Relaxed point defects in LaSiBO5 (P31)

Each is one defect in a periodic cell, named by the atoms that it adds and removes. Nearby atoms may have rearranged, and its site needn't be the most stable one. Unless it was free, the lattice is the bulk crystal's, which may come from another functional.

One O vacancy (B9La9O44Si9), relaxed in r2SCAN:
71
Lattice="6.8896 0 -6.7382 -3.4448 5.9666 -6.7382 0 0 20.2145" pbc="T T T"
O 3.25 5.684 -12.083
O 1.825 4.869 -8.908
Si 2.019 3.529 -7.94
O 3.313 3.91 -6.976
O -1.662 5.126 -6.671
B 3.77 5.293 -6.639
Si -0.603 5.941 -5.685
O 3.268 5.671 -5.333
La 2.047 3.503 -4.558
O 0.179 5.069 -4.589
O 4.342 2.81 -4.482
O 5.228 1.242 -2.431
La 2.859 0.02 -2.324
O 2.235 2.331 -2.265
O -1.033 3.578 -2.338
La -0.62 5.95 -2.312
B 6.176 0.131 -2.15
O 1.836 4.825 -2.19
Si 1.998 3.5 -1.199
O 3.321 3.873 -0.27
O 0.864 3.295 -0.085
O 3.717 0.777 -0.022
La -1.403 2.441 -0.001
La 5.473 2.391 0
O -1.626 5.112 0.103
B 3.758 5.262 0.074
O 3.288 5.61 1.393
O 1.863 0.921 1.993
O 4.338 2.789 2.226
La 2.018 3.511 2.191
O 0.223 5.141 2.174
B 0.42 0.643 2.333
O -0.169 2.008 2.315
Si -1.356 2.669 3.388
O 0.367 0.026 3.639
O 5.185 1.156 4.257
O 2.312 2.347 4.471
B 6.164 0.074 4.583
O 1.806 4.826 4.554
Si 2.001 3.5 5.535
O -0.13 0.323 5.899
O 6.713 0.3 5.897
O 3.275 3.906 6.514
O 0.819 3.267 6.591
O 3.717 0.818 6.709
O -1.628 5.095 6.772
B 3.734 5.303 6.825
Si 2.87 0.004 7.794
Si -0.589 5.939 7.767
O 1.869 0.931 8.739
La 2.044 3.547 8.919
O 0.196 5.079 8.87
O 4.346 2.836 8.962
B 0.448 0.613 9.077
O -0.159 1.993 9.07
Si -1.412 2.482 10.048
O 0.388 0.014 10.392
O -3.083 5.961 10.377
O 5.161 1.149 10.969
O -1.064 3.605 11.134
La 2.838 0.024 11.154
O 2.307 2.37 11.201
B 6.149 0.078 11.306
O 6.695 0.316 12.619
O 3.705 0.801 13.43
La -1.406 2.465 13.414
O 0.872 3.267 13.364
O 1.861 0.894 15.457
B 0.435 0.581 15.798
O -0.178 1.958 15.772
Si -1.405 2.478 16.771
